Relaxed structures: Fm-3m Au(100) on P4/nmm NdSF(001)

9 cells of Au(100) on 5 of NdSF(001), with [01-1] along [120]; the film is strained by +0.8% and +0.8% in the plane and −1.4% along its normal. The learned potential PET-MAD placed the film on the substrate, for up to three pairs of terminations. DFT then relaxed up to 6 Å on each side of the interface, with the rest of the substrate held and the rest of the film rigid, and the same atoms of each slab alone.

The strained slab of Fm-3m Au(100) alone (Au54), relaxed in r2SCAN+rVV10:
54
Lattice="3.932 7.8641 0 -7.8641 3.932 0 0 0 24" pbc="T T F"
Au -0.57 1.395 7.052
Au -3.192 2.705 7.052
Au -5.813 4.016 7.052
Au 0.74 4.016 7.052
Au -1.881 5.327 7.052
Au -4.503 6.638 7.052
Au 2.051 6.637 7.052
Au -0.571 7.948 7.052
Au -3.191 9.259 7.052
Au -1.226 3.361 9.005
Au -3.848 4.672 9.006
Au -6.469 5.982 9.006
Au 0.084 5.983 9.006
Au -2.537 7.293 9.006
Au -5.158 8.604 9.006
Au 1.395 8.604 9.005
Au -1.226 9.915 9.006
Au -3.848 11.225 9.006
Au -0.572 1.396 11.008
Au -3.193 2.707 11.008
Au -5.815 4.017 11.008
Au 0.738 4.017 11.008
Au -1.883 5.328 11.008
Au -4.504 6.639 11.008
Au 2.049 6.639 11.008
Au -0.572 7.949 11.008
Au -3.193 9.26 11.008
Au -1.229 3.362 13.012
Au -3.85 4.673 13.012
Au -6.471 5.983 13.012
Au 0.082 5.983 13.012
Au -2.539 7.294 13.012
Au -5.161 8.605 13.012
Au 1.393 8.605 13.012
Au -1.229 9.916 13.012
Au -3.85 11.226 13.012
Au -0.578 1.389 15.048
Au -3.199 2.7 15.048
Au -5.821 4.01 15.048
Au 0.733 4.01 15.048
Au -1.889 5.321 15.048
Au -4.51 6.632 15.048
Au 2.043 6.632 15.048
Au -0.578 7.942 15.048
Au -3.199 9.253 15.048
Au -1.232 3.355 17.052
Au -3.853 4.666 17.052
Au -6.475 5.976 17.052
Au 0.079 5.977 17.052
Au -2.543 7.287 17.052
Au -5.164 8.598 17.052
Au 1.39 8.598 17.052
Au -1.232 9.909 17.052
Au -3.853 11.219 17.052
